Relaxed structures: I41/amd Sn(110) on P63/mmc Ti3AlC2(0001)

5 cells of Sn(110) on 8 of Ti3AlC2(0001), with [1-13] along [11-20]; the film is strained by +3.3% and −4.0% in the plane and +0.7% along its normal. The learned potential PET-MAD placed the film on the substrate, for up to three pairs of terminations. DFT then relaxed up to 6 Å on each side of the interface, with the rest of the substrate held and the rest of the film rigid, and the same atoms of each slab alone.

The interface (Al16C32Sn30Ti48), relaxed in r2SCAN+rVV10:
126
Lattice="6.1339 0 0 0 10.6242 0 0 0 43.2" pbc="T T F"
Al 1.537 2.655 7.122
Al 4.604 2.655 7.122
Al 0.004 5.311 7.122
Al 3.071 5.311 7.122
Al 1.537 7.967 7.122
Al 4.604 7.967 7.122
Al 0.004 10.623 7.122
Al 3.071 10.623 7.122
Ti 3.066 1.77 9.361
Ti 6.133 1.77 9.361
Ti 1.532 4.426 9.361
Ti 4.599 4.426 9.361
Ti 3.066 7.082 9.361
Ti 6.133 7.082 9.361
Ti 1.532 9.738 9.361
Ti 4.599 9.738 9.361
C 1.533 0.884 10.45
C 4.599 0.884 10.45
C 3.066 3.54 10.45
C 6.133 3.54 10.45
C 1.533 6.196 10.45
C 4.599 6.196 10.45
C 3.066 8.852 10.45
C 6.133 8.852 10.45
Ti 3.065 0 11.73
Ti 6.132 0 11.73
Ti 1.532 2.656 11.73
Ti 4.599 2.656 11.73
Ti 3.065 5.312 11.73
Ti 6.132 5.312 11.73
Ti 1.532 7.968 11.73
Ti 4.599 7.968 11.73
C 0 1.771 13.019
C 3.067 1.771 13.019
C 1.534 4.427 13.019
C 4.6 4.427 13.019
C 0 7.083 13.019
C 3.067 7.083 13.019
C 1.534 9.739 13.019
C 4.6 9.739 13.019
Ti 1.534 0.885 14.097
Ti 4.6 0.885 14.097
Ti 0 3.541 14.097
Ti 3.067 3.541 14.097
Ti 1.534 6.197 14.097
Ti 4.6 6.197 14.097
Ti 0 8.854 14.097
Ti 3.067 8.854 14.097
Al 0 0 16.378
Al 3.067 0 16.378
Al 1.534 2.656 16.378
Al 4.6 2.656 16.378
Al 0 5.312 16.378
Al 3.067 5.312 16.378
Al 1.534 7.968 16.378
Al 4.6 7.968 16.378
Ti 1.534 0.885 18.658
Ti 4.6 0.885 18.658
Ti 0 3.541 18.658
Ti 3.067 3.541 18.658
Ti 1.534 6.197 18.658
Ti 4.6 6.197 18.658
Ti 0 8.854 18.658
Ti 3.067 8.854 18.658
C 3.068 1.769 19.728
C 6.133 1.768 19.727
C 1.535 4.429 19.722
C 4.599 4.427 19.722
C 0.002 7.089 19.73
C 3.068 7.087 19.732
C 1.535 9.741 19.738
C 4.601 9.741 19.737
Ti 1.536 2.651 21.005
Ti 4.595 2.652 21.012
Ti 3.07 5.313 21.009
Ti 6.132 5.314 21.002
Ti 1.542 7.98 21.023
Ti 4.6 7.978 21.023
Ti 0.001 10.619 21.023
Ti 3.069 10.62 21.032
C 1.549 0.897 22.321
C 4.586 0.88 22.338
C 3.069 3.545 22.301
C 6.123 3.538 22.253
C 1.543 6.192 22.31
C 4.605 6.19 22.288
C 0.005 8.864 22.334
C 3.075 8.852 22.353
Ti 0.003 1.775 23.329
Ti 1.511 4.408 23.328
Ti 0.008 7.084 23.337
Ti 3.061 1.795 23.395
Ti 4.614 4.43 23.353
Ti 3.083 7.056 23.373
Ti 4.609 9.748 23.422
Ti 1.539 9.76 23.408
Sn 6.124 3.335 25.629
Sn 1.521 7.927 25.639
Sn 3.043 0.088 25.842
Sn 0.067 0.282 25.819
Sn 2.922 4.429 25.755
Sn 4.758 6.949 25.809
Sn 3.353 2.347 27.816
Sn 4.795 9.222 27.858
Sn 5.879 4.802 28.037
Sn 2.146 6.508 27.991
Sn 1.373 3.133 29.883
Sn 5.131 1.18 29.952
Sn 0.158 7.603 30.014
Sn 2.566 9.602 30.002
Sn 3.85 5.37 30.068
Sn 2.275 1.23 32.041
Sn 4.728 3.355 32.041
Sn 1.048 5.48 32.041
Sn 3.502 7.605 32.041
Sn 5.955 9.73 32.041
Sn 4.107 0.155 34.22
Sn 0.426 2.28 34.22
Sn 2.88 4.405 34.22
Sn 5.333 6.529 34.22
Sn 1.653 8.654 34.22
Sn 1.055 0.159 36.199
Sn 3.508 2.284 36.199
Sn 5.962 4.409 36.199
Sn 2.281 6.534 36.199
Sn 4.735 8.659 36.199

The strained slab of I41/amd Sn(110) alone (Sn30), relaxed in r2SCAN+rVV10:
30
Lattice="6.1339 0 0 0 10.6242 0 0 0 24" pbc="T T F"
Sn 5.03 0.306 6.781
Sn 1.345 2.429 6.781
Sn 3.805 4.554 6.782
Sn 0.12 6.68 6.78
Sn 2.574 8.803 6.782
Sn 1.366 0.08 8.734
Sn 3.819 2.205 8.732
Sn 0.141 4.331 8.734
Sn 2.591 6.454 8.732
Sn 5.048 8.581 8.732
Sn 5.924 1.398 10.956
Sn 2.245 3.523 10.957
Sn 4.697 5.648 10.956
Sn 1.018 7.772 10.956
Sn 3.473 9.898 10.957
Sn 2.429 1.247 12.995
Sn 4.883 3.372 12.995
Sn 1.202 5.497 12.995
Sn 3.656 7.622 12.995
Sn 6.109 9.746 12.995
Sn 4.261 0.172 15.173
Sn 0.581 2.296 15.173
Sn 3.034 4.421 15.173
Sn 5.488 6.546 15.173
Sn 1.807 8.671 15.173
Sn 1.209 0.176 17.153
Sn 3.662 2.301 17.153
Sn 6.116 4.426 17.153
Sn 2.436 6.55 17.153
Sn 4.889 8.675 17.153
